Relaxed structures: La0.5Y0.5ScO3/SrZr0.5Hf0.5O3 on La0.5Y0.5ScO3(001)

Each layer is strained to the substrate's lattice, and an alloy is one ordered cell. In a superlattice, the layers' middles were held while the interfaces relaxed.

Bulk SrZr0.5Hf0.5O3, strained in its (001) plane, started from a⁻a⁻c⁺ tilts (SrZr0.5Hf0.5O3), relaxed in r2SCAN:
{"group": "P2_1/c", "cell": {"a": 5.653, "b": 5.653, "c": 10.083, "beta": 124.1}, "sites": [["Hf", "2c", 0, 0, 0.5], ["O", "4e", 0.1678, 0.7002, 0.4693], ["O", "4e", 0.2689, 0.1987, 0.4692], ["O", "4e", 0.3071, 0.5136, 0.2488], ["Sr", "4e", 0.247, 0.5269, 0.75], ["Zr", "2b", 0.5, 0, 0]]}

Bulk SrZr0.5Hf0.5O3, strained in its (001) plane, started from a⁻a⁻c⁻ tilts (SrZr0.5Hf0.5O3), relaxed in r2SCAN:
{"group": "P-1", "cell": {"a": 5.653, "b": 5.653, "c": 5.796, "alpha": 119.11, "beta": 119.18, "gamma": 90.0}, "sites": [["Hf", "1e", 0.5, 0.5, 0], ["O", "2i", 0.182, 0.6803, 0.9854], ["O", "2i", 0.2686, 0.2513, 0.5021], ["O", "2i", 0.3051, 0.182, 0.9855], ["Sr", "2i", 0.2538, 0.7498, 0.5], ["Zr", "1a", 0, 0, 0]]}

A superlattice of the two layers (7 Hf, 5 La, 72 O, 11 Sc, 13 Sr, 6 Y and 6 Zr atoms), relaxed in r2SCAN:
120
Lattice="5.653 0 0 0 5.653 0 0.0065 -0.0429 49.3606" pbc="T T T"
O 3.992 1.205 0.384
O 4.513 3.936 0.442
Y 5.574 2.51 1.95
O 0.524 0.291 2.014
O 2.158 2.967 2.004
La 2.863 5.425 1.996
O 4.553 3.924 3.451
O 3.98 1.151 3.564
Sc 2.855 2.836 4.019
Sc 5.65 5.646 4.003
O 1.698 4.514 4.431
O 1.127 1.723 4.526
La 2.775 0.262 6.012
O 3.549 2.667 6.012
Y 0.104 3.108 6.009
O 5.095 5.326 6.009
O 1.106 1.729 7.497
O 1.685 4.513 7.582
Sc 5.653 0 8.017
Sc 2.826 2.827 8.017
O 3.968 1.14 8.452
O 4.547 3.924 8.537
O 0.558 0.32 10.021
Y 5.563 2.54 10.021
O 2.115 2.988 10.021
La 2.877 5.392 10.021
O 4.547 3.924 11.506
O 3.968 1.14 11.591
Sc 5.653 0 12.026
Sc 2.826 2.826 12.026
O 1.106 1.729 12.546
O 1.685 4.513 12.461
La 2.776 0.261 14.03
O 3.538 2.665 14.03
Y 0.09 3.113 14.03
O 5.095 5.333 14.03
O 1.108 1.722 15.508
O 1.677 4.509 15.602
Sc 5.649 0.004 16.047
Sc 2.817 2.826 16.049
O 3.959 1.139 16.484
O 4.532 3.932 16.604
O 0.551 0.324 18.055
Y 5.541 2.545 18.098
O 2.107 2.985 18.053
La 2.873 5.396 18.068
O 3.963 1.162 19.624
O 4.531 3.921 19.626
Sc 0.005 0.017 20.06
Sc 2.769 2.819 20.065
O 1.613 4.465 20.484
O 1.048 1.755 20.551
Sr 2.771 0.236 22.05
Y 0.026 3.148 21.957
O 3.463 2.751 22.114
O 5.205 5.378 22.115
O 1.058 1.814 23.651
O 1.672 4.538 23.892
Zr 5.61 0.072 24.115
Hf 2.863 2.873 24.106
O 3.873 1.11 24.392
O 4.526 3.973 24.443
O 0.271 0.112 26.234
O 2.554 2.804 26.212
Sr 0.014 2.831 26.273
Sr 2.803 5.618 26.258
O 3.956 4.534 28.179
Hf 0.023 -0.001 28.332
O 4.575 1.724 28.251
Zr 2.815 2.806 28.328
O 1.073 3.895 28.434
O 1.776 1.042 28.49
O 5.52 -0.014 30.43
Sr 5.626 2.809 30.447
O 2.956 2.853 30.449
Sr 2.874 5.612 30.455
O 1.072 1.749 32.491
O 1.769 4.567 32.491
Zr 5.655 -0.016 32.552
O 3.889 1.053 32.613
Hf 2.829 2.81 32.552
O 4.585 3.871 32.614
O 2.73 2.808 34.644
O 0.102 -0.021 34.662
Sr 2.808 -0.021 34.653
Sr 0.024 2.808 34.653
O 4.596 1.733 36.693
O 3.9 4.569 36.693
Hf 5.656 -0.023 36.754
O 1.76 1.037 36.816
Zr 2.83 2.803 36.754
O 1.064 3.873 36.816
O 5.558 -0.025 38.846
Sr 2.852 -0.025 38.855
O 2.93 2.799 38.865
Sr 5.636 2.799 38.856
O 1.069 1.74 40.883
O 1.767 4.556 40.884
Zr 5.654 -0.025 40.966
O 3.89 1.047 41.024
Hf 2.824 2.801 40.955
O 4.577 3.864 41.03
O 2.682 2.777 43.048
Sr 2.784 -0.008 43.05
Sr 0.03 2.812 43.057
O 0.138 5.615 43.07
O 4.582 1.728 45.042
O 3.885 4.563 45.02
Zr 2.832 2.805 45.148
Hf 5.632 -0.026 45.183
O 1.716 1.068 45.277
O 1.085 3.896 45.269
Sr 2.851 -0.007 47.214
Sr 5.614 2.815 47.234
O 5.384 5.566 47.246
O 3.079 2.767 47.275
O 1.058 1.737 49.118
O 1.804 4.573 49.123
Hf 2.761 2.776 49.332
Sc 0.047 5.585 49.324
